Relaxed structures from a DFT study of benzaldehyde adsorbed on bare monoclinic WO3(001)

They can include metastable forms and reference structures, such as a clean host or a free molecule. Learned potentials proposed many of the starting structures, and made any amorphous part.

A slab (C7H6O97W32), relaxed in r2SCAN+rVV10 with the first 64 atoms held:
142
Lattice="10.4162 0 0 -0.0416 10.4161 0 0 0 37" pbc="T T F"
O 4.424 1.112 5
O 9.318 1.441 5.007
O 9.612 6.32 5
O 4.089 6.649 5.007
W 4.149 1.048 6.661
W 9.277 1.123 6.662
O 8.126 4.812 6.746
O 2.88 4.854 6.699
W 4.048 6.331 6.662
W 9.336 6.256 6.661
O 2.897 10.02 6.746
O 8.067 10.062 6.699
O 2.665 2.281 6.782
O 5.561 5.127 6.781
O 7.852 7.489 6.782
O 0.332 10.335 6.781
O 7.856 2.3 7.171
O 0.109 2.528 7.24
O 5.28 2.561 7.194
O 0.368 5.108 7.168
O 2.628 7.508 7.171
O 5.297 7.737 7.24
O 0.051 7.769 7.194
O 5.555 10.316 7.168
W 1.564 3.659 7.407
W 6.673 3.763 7.408
W 6.751 8.867 7.407
W 1.444 8.971 7.408
O 9.296 0.739 8.964
O 3.805 1.02 8.976
O 4.067 5.947 8.964
O 8.992 6.228 8.976
O 1.916 3.687 9.095
O 6.723 4.072 9.104
O 7.103 8.895 9.095
O 1.494 9.28 9.104
W 4.215 0.994 10.665
W 9.344 1.102 10.664
O 0.459 2.131 10.727
O 5.624 2.179 10.667
O 8.207 2.538 10.728
O 0.05 4.708 10.725
W 9.402 6.202 10.665
W 4.115 6.31 10.664
O 5.646 7.339 10.727
O 0.395 7.387 10.667
O 2.978 7.746 10.728
O 5.237 9.916 10.725
O 3.039 2.491 11.233
O 5.211 4.751 11.222
O 2.626 5.152 11.223
O 8.226 7.699 11.233
O -0.018 9.959 11.222
O 7.813 10.36 11.223
W 1.601 3.622 11.293
W 6.707 3.693 11.293
O 7.883 5.107 11.284
W 6.788 8.83 11.293
W 1.478 8.902 11.293
O 2.654 10.315 11.284
O 4.554 1.029 12.857
O 9.432 1.367 12.868
O 9.741 6.237 12.857
O 4.203 6.575 12.868
O 6.741 3.251 12.976
O 1.203 3.587 12.988
O 1.513 8.46 12.977
O 6.39 8.795 12.988
W 9.468 0.915 14.548
W 4.153 0.988 14.548
O 3.071 4.713 14.548
W 4.238 6.123 14.548
O 8.254 9.924 14.55
O 2.717 2.123 14.604
O 8.325 4.672 14.623
O 5.747 5.085 14.617
W 9.344 6.196 14.562
O 7.916 7.342 14.626
O 3.1 9.874 14.604
O 0.518 10.292 14.616
O 7.968 2.081 15.113
O 5.291 2.493 15.112
O 0.498 5.123 15.114
O 2.745 7.289 15.118
O 0.078 7.703 15.124
O 5.676 10.337 15.103
O 0.131 2.441 15.185
W 6.822 3.507 15.174
W 1.541 3.615 15.173
O 5.322 7.65 15.18
W 1.602 8.72 15.175
W 6.724 8.831 15.175
O 9.451 0.526 16.722
O 3.846 0.919 16.743
O 4.232 5.743 16.729
O 9.074 6.14 16.757
O 1.982 3.582 16.857
O 6.857 3.861 16.876
O 7.117 8.838 16.87
O 1.676 9.113 16.873
W 9.515 0.842 18.417
W 4.191 0.958 18.433
W 4.293 6.047 18.426
W 9.422 6.167 18.467
O 0.475 7.307 18.493
O 0.499 2.023 18.63
O 5.658 2.064 18.605
O 0.17 4.663 18.562
O 5.681 7.246 18.642
O 8.338 2.321 18.657
O 3.122 7.537 18.679
O 5.325 9.908 18.706
O 8.291 7.592 18.97
O 0.133 9.877 19.049
O 3.106 2.344 19.059
W 1.608 3.577 19.139
O 5.36 4.67 19.061
O 2.802 5.031 19.087
O 8.024 4.974 19.061
W 1.684 8.687 19.135
O 7.991 10.249 19.104
W 6.916 3.486 19.152
W 6.807 8.782 19.156
O 2.819 10.192 19.153
O 9.824 6.117 20.674
O 6.893 3.192 20.819
O 1.299 3.522 20.803
O 1.58 8.35 20.796
O 6.585 8.671 20.833
H 9.237 7.973 21.218
C 9.676 7.009 21.515
H 0.424 4.864 22.634
C 10.035 6.839 22.902
C 0.224 5.656 23.346
H 9.308 8.793 23.425
C 9.776 7.886 23.792
C 0.567 5.534 24.679
H 1.042 4.628 25.035
C 10.119 7.753 25.127
C 0.306 6.578 25.566
H 9.922 8.558 25.823
H 0.579 6.475 26.61

A slab (C7H6O97W32), relaxed in r2SCAN+rVV10 with the first 64 atoms held:
142
Lattice="10.4162 0 0 -0.0416 10.4161 0 0 0 37" pbc="T T F"
O 4.424 1.112 5
O 9.318 1.441 5.007
O 9.612 6.32 5
O 4.089 6.649 5.007
W 4.149 1.048 6.661
W 9.277 1.123 6.662
O 8.126 4.812 6.746
O 2.88 4.854 6.699
W 4.048 6.331 6.662
W 9.336 6.256 6.661
O 2.897 10.02 6.746
O 8.067 10.062 6.699
O 2.665 2.281 6.782
O 5.561 5.127 6.781
O 7.852 7.489 6.782
O 0.332 10.335 6.781
O 7.856 2.3 7.171
O 0.109 2.528 7.24
O 5.28 2.561 7.194
O 0.368 5.108 7.168
O 2.628 7.508 7.171
O 5.297 7.737 7.24
O 0.051 7.769 7.194
O 5.555 10.316 7.168
W 1.564 3.659 7.407
W 6.673 3.763 7.408
W 6.751 8.867 7.407
W 1.444 8.971 7.408
O 9.296 0.739 8.964
O 3.805 1.02 8.976
O 4.067 5.947 8.964
O 8.992 6.228 8.976
O 1.916 3.687 9.095
O 6.723 4.072 9.104
O 7.103 8.895 9.095
O 1.494 9.28 9.104
W 4.215 0.994 10.665
W 9.344 1.102 10.664
O 0.459 2.131 10.727
O 5.624 2.179 10.667
O 8.207 2.538 10.728
O 0.05 4.708 10.725
W 9.402 6.202 10.665
W 4.115 6.31 10.664
O 5.646 7.339 10.727
O 0.395 7.387 10.667
O 2.978 7.746 10.728
O 5.237 9.916 10.725
O 3.039 2.491 11.233
O 5.211 4.751 11.222
O 2.626 5.152 11.223
O 8.226 7.699 11.233
O -0.018 9.959 11.222
O 7.813 10.36 11.223
W 1.601 3.622 11.293
W 6.707 3.693 11.293
O 7.883 5.107 11.284
W 6.788 8.83 11.293
W 1.478 8.902 11.293
O 2.654 10.315 11.284
O 4.554 1.029 12.857
O 9.432 1.367 12.868
O 9.741 6.237 12.857
O 4.203 6.575 12.868
O 6.735 3.253 12.977
O 1.2 3.594 12.988
O 1.509 8.46 12.977
O 6.387 8.802 12.987
W 9.464 0.919 14.547
W 4.146 0.993 14.549
W 9.329 6.198 14.547
O 8.253 9.924 14.543
O 2.719 2.137 14.603
O 3.058 4.726 14.565
O 8.318 4.669 14.604
O 5.739 5.085 14.635
W 4.236 6.132 14.562
O 7.904 7.342 14.603
O 3.09 9.885 14.613
O 0.513 10.294 14.607
O 7.963 2.076 15.106
O 5.292 2.496 15.127
O 0.478 5.127 15.123
O 2.738 7.305 15.119
O 0.062 7.7 15.121
O 5.673 10.343 15.114
O 0.124 2.445 15.171
W 6.822 3.508 15.178
W 1.531 3.625 15.171
O 5.323 7.66 15.181
W 1.585 8.723 15.173
W 6.725 8.841 15.173
O 9.462 0.532 16.73
O 3.833 0.933 16.74
O 8.996 6.14 16.729
O 4.225 5.79 16.752
O 1.935 3.574 16.863
O 6.91 3.863 16.879
O 7.159 8.839 16.859
O 1.623 9.12 16.87
W 9.52 0.828 18.429
W 4.19 0.972 18.426
W 9.371 6.175 18.412
W 4.317 6.075 18.472
O 5.719 7.279 18.542
O 3.087 7.578 18.546
O 5.666 2.061 18.592
O 0.123 4.695 18.645
O 0.423 7.277 18.563
O 0.489 2.033 18.655
O 8.343 2.315 18.688
O 5.326 9.913 18.677
O 5.391 4.649 18.98
O 2.771 5.023 18.998
O 3.104 2.355 19.052
W 1.6 3.583 19.133
O 8.295 7.559 19.051
W 1.706 8.686 19.12
W 6.792 8.786 19.148
O 0.141 9.878 19.064
O 2.818 10.203 19.149
O 7.994 10.237 19.097
W 6.925 3.482 19.162
O 8.055 4.984 19.156
O 4.323 6.489 20.677
O 6.838 3.181 20.824
O 1.355 3.567 20.814
O 1.688 8.297 20.775
O 6.515 8.69 20.816
H 2.556 5.685 21.24
C 3.457 6.242 21.524
H 5.435 7.686 22.648
C 3.582 6.629 22.91
H 1.737 5.654 23.424
C 4.675 7.381 23.358
C 2.574 6.234 23.796
C 4.749 7.731 24.693
C 2.661 6.584 25.133
H 5.585 8.318 25.052
C 3.747 7.332 25.577
H 1.888 6.281 25.827
H 3.813 7.611 26.622

A slab (C7H6O97W32), relaxed in r2SCAN+rVV10 with the first 64 atoms held:
142
Lattice="10.4162 0 0 -0.0416 10.4161 0 0 0 37" pbc="T T F"
O 4.424 1.112 5
O 9.318 1.441 5.007
O 9.612 6.32 5
O 4.089 6.649 5.007
W 4.149 1.048 6.661
W 9.277 1.123 6.662
O 8.126 4.812 6.746
O 2.88 4.854 6.699
W 4.048 6.331 6.662
W 9.336 6.256 6.661
O 2.897 10.02 6.746
O 8.067 10.062 6.699
O 2.665 2.281 6.782
O 5.561 5.127 6.781
O 7.852 7.489 6.782
O 0.332 10.335 6.781
O 7.856 2.3 7.171
O 0.109 2.528 7.24
O 5.28 2.561 7.194
O 0.368 5.108 7.168
O 2.628 7.508 7.171
O 5.297 7.737 7.24
O 0.051 7.769 7.194
O 5.555 10.316 7.168
W 1.564 3.659 7.407
W 6.673 3.763 7.408
W 6.751 8.867 7.407
W 1.444 8.971 7.408
O 9.296 0.739 8.964
O 3.805 1.02 8.976
O 4.067 5.947 8.964
O 8.992 6.228 8.976
O 1.916 3.687 9.095
O 6.723 4.072 9.104
O 7.103 8.895 9.095
O 1.494 9.28 9.104
W 4.215 0.994 10.665
W 9.344 1.102 10.664
O 0.459 2.131 10.727
O 5.624 2.179 10.667
O 8.207 2.538 10.728
O 0.05 4.708 10.725
W 9.402 6.202 10.665
W 4.115 6.31 10.664
O 5.646 7.339 10.727
O 0.395 7.387 10.667
O 2.978 7.746 10.728
O 5.237 9.916 10.725
O 3.039 2.491 11.233
O 5.211 4.751 11.222
O 2.626 5.152 11.223
O 8.226 7.699 11.233
O -0.018 9.959 11.222
O 7.813 10.36 11.223
W 1.601 3.622 11.293
W 6.707 3.693 11.293
O 7.883 5.107 11.284
W 6.788 8.83 11.293
W 1.478 8.902 11.293
O 2.654 10.315 11.284
O 4.554 1.029 12.857
O 9.432 1.367 12.868
O 9.741 6.237 12.857
O 4.203 6.575 12.868
O 6.742 3.25 12.977
O 1.201 3.588 12.988
O 1.513 8.459 12.976
O 6.39 8.795 12.988
W 9.468 0.914 14.547
W 4.151 0.989 14.547
O 3.07 4.714 14.549
W 4.238 6.123 14.548
O 8.251 9.925 14.548
O 2.717 2.126 14.598
O 8.324 4.672 14.621
O 5.747 5.084 14.615
W 9.343 6.197 14.562
O 7.916 7.342 14.627
O 3.098 9.876 14.603
O 0.516 10.29 14.612
O 7.969 2.081 15.116
O 5.292 2.494 15.111
O 0.496 5.122 15.115
O 2.746 7.289 15.12
O 0.078 7.702 15.127
O 5.672 10.337 15.107
O 0.132 2.439 15.185
W 6.824 3.507 15.172
W 1.54 3.615 15.172
O 5.322 7.649 15.181
W 1.603 8.72 15.176
W 6.723 8.832 15.176
O 9.453 0.517 16.721
O 3.832 0.933 16.739
O 4.234 5.742 16.728
O 9.071 6.137 16.762
O 1.981 3.58 16.857
O 6.859 3.865 16.875
O 7.119 8.838 16.869
O 1.678 9.118 16.87
W 9.513 0.839 18.415
W 4.183 0.973 18.427
W 4.289 6.053 18.424
W 9.418 6.205 18.471
O 0.474 7.316 18.488
O 0.497 2.024 18.627
O 5.657 2.071 18.593
O 8.335 2.315 18.64
O 0.174 4.673 18.563
O 5.676 7.252 18.643
O 3.116 7.534 18.667
O 5.325 9.921 18.693
O 8.276 7.589 18.976
O 3.101 2.346 19.063
W 6.914 3.491 19.136
W 1.593 3.588 19.128
O 5.368 4.677 19.062
O 2.81 5.025 19.087
O 8.038 4.963 19.065
W 1.687 8.698 19.147
O 0.142 9.88 19.052
O 7.996 10.244 19.109
W 6.791 8.796 19.163
O 2.826 10.194 19.151
O 9.847 6.198 20.678
O 6.912 3.189 20.807
O 1.265 3.544 20.794
O 1.622 8.363 20.805
O 6.544 8.688 20.833
H 9.016 4.437 21.221
C 9.589 5.326 21.514
H 0.653 7.263 22.656
C 9.989 5.421 22.897
H 8.995 3.58 23.39
C 0.348 6.494 23.356
C 9.592 4.402 23.77
C 0.719 6.536 24.686
C 9.965 4.455 25.102
H 1.324 7.356 25.053
C 0.32 5.521 25.556
H 9.663 3.672 25.785
H 0.618 5.561 26.597

A slab (C7H6O97W32), relaxed in r2SCAN+rVV10 with the first 64 atoms held:
142
Lattice="10.4162 0 0 -0.0416 10.4161 0 0 0 37" pbc="T T F"
O 4.424 1.112 5
O 9.318 1.441 5.007
O 9.612 6.32 5
O 4.089 6.649 5.007
W 4.149 1.048 6.661
W 9.277 1.123 6.662
O 8.126 4.812 6.746
O 2.88 4.854 6.699
W 4.048 6.331 6.662
W 9.336 6.256 6.661
O 2.897 10.02 6.746
O 8.067 10.062 6.699
O 2.665 2.281 6.782
O 5.561 5.127 6.781
O 7.852 7.489 6.782
O 0.332 10.335 6.781
O 7.856 2.3 7.171
O 0.109 2.528 7.24
O 5.28 2.561 7.194
O 0.368 5.108 7.168
O 2.628 7.508 7.171
O 5.297 7.737 7.24
O 0.051 7.769 7.194
O 5.555 10.316 7.168
W 1.564 3.659 7.407
W 6.673 3.763 7.408
W 6.751 8.867 7.407
W 1.444 8.971 7.408
O 9.296 0.739 8.964
O 3.805 1.02 8.976
O 4.067 5.947 8.964
O 8.992 6.228 8.976
O 1.916 3.687 9.095
O 6.723 4.072 9.104
O 7.103 8.895 9.095
O 1.494 9.28 9.104
W 4.215 0.994 10.665
W 9.344 1.102 10.664
O 0.459 2.131 10.727
O 5.624 2.179 10.667
O 8.207 2.538 10.728
O 0.05 4.708 10.725
W 9.402 6.202 10.665
W 4.115 6.31 10.664
O 5.646 7.339 10.727
O 0.395 7.387 10.667
O 2.978 7.746 10.728
O 5.237 9.916 10.725
O 3.039 2.491 11.233
O 5.211 4.751 11.222
O 2.626 5.152 11.223
O 8.226 7.699 11.233
O -0.018 9.959 11.222
O 7.813 10.36 11.223
W 1.601 3.622 11.293
W 6.707 3.693 11.293
O 7.883 5.107 11.284
W 6.788 8.83 11.293
W 1.478 8.902 11.293
O 2.654 10.315 11.284
O 4.554 1.029 12.857
O 9.432 1.367 12.868
O 9.741 6.237 12.857
O 4.203 6.575 12.868
O 6.741 3.251 12.977
O 1.201 3.588 12.988
O 1.512 8.459 12.976
O 6.39 8.794 12.988
W 9.467 0.914 14.547
W 4.151 0.988 14.547
O 3.069 4.713 14.548
W 4.237 6.123 14.548
O 8.251 9.925 14.547
O 2.717 2.125 14.599
O 8.324 4.671 14.621
O 5.747 5.084 14.616
W 9.343 6.196 14.562
O 7.916 7.341 14.627
O 3.098 9.875 14.602
O 0.516 10.29 14.613
O 7.969 2.081 15.115
O 5.292 2.493 15.112
O 0.496 5.121 15.115
O 2.745 7.289 15.119
O 0.077 7.701 15.127
O 5.673 10.337 15.107
O 0.132 2.439 15.186
W 6.823 3.507 15.172
W 1.541 3.614 15.171
O 5.322 7.649 15.181
W 1.602 8.72 15.176
W 6.723 8.831 15.176
O 9.45 0.517 16.721
O 3.832 0.93 16.738
O 4.232 5.743 16.729
O 9.071 6.136 16.764
O 1.983 3.58 16.856
O 6.858 3.864 16.875
O 7.12 8.837 16.869
O 1.677 9.117 16.87
W 9.512 0.842 18.414
W 4.183 0.969 18.426
W 4.288 6.057 18.424
W 9.417 6.201 18.473
O 0.474 7.314 18.49
O 0.5 2.022 18.621
O 5.657 2.068 18.591
O 8.335 2.313 18.64
O 0.175 4.671 18.561
O 5.678 7.25 18.642
O 3.115 7.533 18.667
O 5.326 9.918 18.692
O 8.277 7.585 18.979
O 3.103 2.344 19.061
W 6.908 3.491 19.135
W 1.596 3.587 19.126
O 5.367 4.676 19.062
O 2.811 5.024 19.089
O 8.038 4.96 19.064
W 1.682 8.699 19.148
O 0.142 9.881 19.053
O 7.997 10.242 19.11
W 6.794 8.796 19.164
O 2.827 10.191 19.15
O 9.852 6.186 20.68
O 6.909 3.187 20.806
O 1.264 3.537 20.791
O 1.621 8.363 20.806
O 6.543 8.687 20.834
H 9.001 4.432 21.213
C 9.594 5.308 21.509
H 0.71 7.201 22.659
C 10.018 5.373 22.887
C 0.406 6.424 23.349
H 9.004 3.539 23.364
C 9.624 4.343 23.747
C 0.81 6.43 24.671
H 1.439 7.23 25.041
C 10.03 4.361 25.071
C 0.415 5.403 25.528
H 9.731 3.568 25.744
H 0.741 5.413 26.561

A slab (C7H6O97W32), relaxed in r2SCAN+rVV10 with the first 64 atoms held:
142
Lattice="10.4162 0 0 -0.0416 10.4161 0 0 0 37" pbc="T T F"
O 4.424 1.112 5
O 9.318 1.441 5.007
O 9.612 6.32 5
O 4.089 6.649 5.007
W 4.149 1.048 6.661
W 9.277 1.123 6.662
O 8.126 4.812 6.746
O 2.88 4.854 6.699
W 4.048 6.331 6.662
W 9.336 6.256 6.661
O 2.897 10.02 6.746
O 8.067 10.062 6.699
O 2.665 2.281 6.782
O 5.561 5.127 6.781
O 7.852 7.489 6.782
O 0.332 10.335 6.781
O 7.856 2.3 7.171
O 0.109 2.528 7.24
O 5.28 2.561 7.194
O 0.368 5.108 7.168
O 2.628 7.508 7.171
O 5.297 7.737 7.24
O 0.051 7.769 7.194
O 5.555 10.316 7.168
W 1.564 3.659 7.407
W 6.673 3.763 7.408
W 6.751 8.867 7.407
W 1.444 8.971 7.408
O 9.296 0.739 8.964
O 3.805 1.02 8.976
O 4.067 5.947 8.964
O 8.992 6.228 8.976
O 1.916 3.687 9.095
O 6.723 4.072 9.104
O 7.103 8.895 9.095
O 1.494 9.28 9.104
W 4.215 0.994 10.665
W 9.344 1.102 10.664
O 0.459 2.131 10.727
O 5.624 2.179 10.667
O 8.207 2.538 10.728
O 0.05 4.708 10.725
W 9.402 6.202 10.665
W 4.115 6.31 10.664
O 5.646 7.339 10.727
O 0.395 7.387 10.667
O 2.978 7.746 10.728
O 5.237 9.916 10.725
O 3.039 2.491 11.233
O 5.211 4.751 11.222
O 2.626 5.152 11.223
O 8.226 7.699 11.233
O -0.018 9.959 11.222
O 7.813 10.36 11.223
W 1.601 3.622 11.293
W 6.707 3.693 11.293
O 7.883 5.107 11.284
W 6.788 8.83 11.293
W 1.478 8.902 11.293
O 2.654 10.315 11.284
O 4.554 1.029 12.857
O 9.432 1.367 12.868
O 9.741 6.237 12.857
O 4.203 6.575 12.868
O 6.744 3.242 12.973
O 1.2 3.597 12.988
O 1.515 8.458 12.977
O 6.388 8.812 12.987
W 4.253 6.123 14.547
W 9.323 6.208 14.547
W 9.477 0.926 14.554
W 4.146 1.001 14.551
O 2.719 2.138 14.604
O 3.058 4.725 14.552
O 8.318 4.672 14.607
O 5.75 5.075 14.589
O 7.904 7.354 14.585
O 3.093 9.886 14.62
O 8.253 9.938 14.582
O 0.512 10.289 14.613
O 7.974 2.083 15.127
O 5.295 2.494 15.117
O 0.472 5.13 15.133
O 2.748 7.29 15.13
O 0.068 7.697 15.119
O 5.663 10.339 15.129
O 0.133 2.448 15.171
W 6.829 3.506 15.181
W 1.535 3.639 15.174
O 5.323 7.65 15.171
W 1.6 8.711 15.169
W 6.721 8.845 15.179
O 4.296 5.7 16.698
O 8.944 6.164 16.715
O 9.499 0.572 16.782
O 3.827 0.967 16.772
O 1.954 3.597 16.863
O 6.873 3.876 16.879
O 7.128 8.809 16.869
O 1.642 9.105 16.864
W 4.318 6.04 18.39
W 9.332 6.201 18.396
W 9.542 0.829 18.49
W 4.145 0.992 18.469
O 0.414 7.285 18.502
O 3.123 7.534 18.529
O 0.139 4.732 18.593
O 5.681 7.267 18.635
O 0.479 2.072 18.717
O 5.63 2.091 18.652
O 8.317 2.312 18.695
O 5.324 9.941 18.693
O 2.822 5.056 19.031
O 3.06 2.365 19.086
W 1.576 3.643 19.146
O 5.392 4.696 19.063
O 8.065 4.976 19.133
O 8.281 7.567 19.053
W 1.704 8.643 19.096
O 0.165 9.861 19.066
O 2.812 10.169 19.137
O 7.994 10.225 19.087
W 6.923 3.468 19.185
W 6.76 8.814 19.172
O 1.691 8.194 20.727
O 1.31 3.714 20.812
O 6.504 8.721 20.839
O 6.889 3.19 20.851
H 9.308 2.385 21.395
H 1.292 1.774 21.738
C 9.581 1.405 21.773
H 7.543 0.741 21.969
C 0.499 1.083 21.981
C 8.586 0.49 22.124
O 3.185 0.178 22.265
C 0.804 10.276 22.546
C 8.888 9.681 22.69
C 2.229 9.935 22.712
C 10.222 9.371 22.91
H 8.109 8.979 22.957
H 0.085 8.417 23.346
H 2.425 9.002 23.279
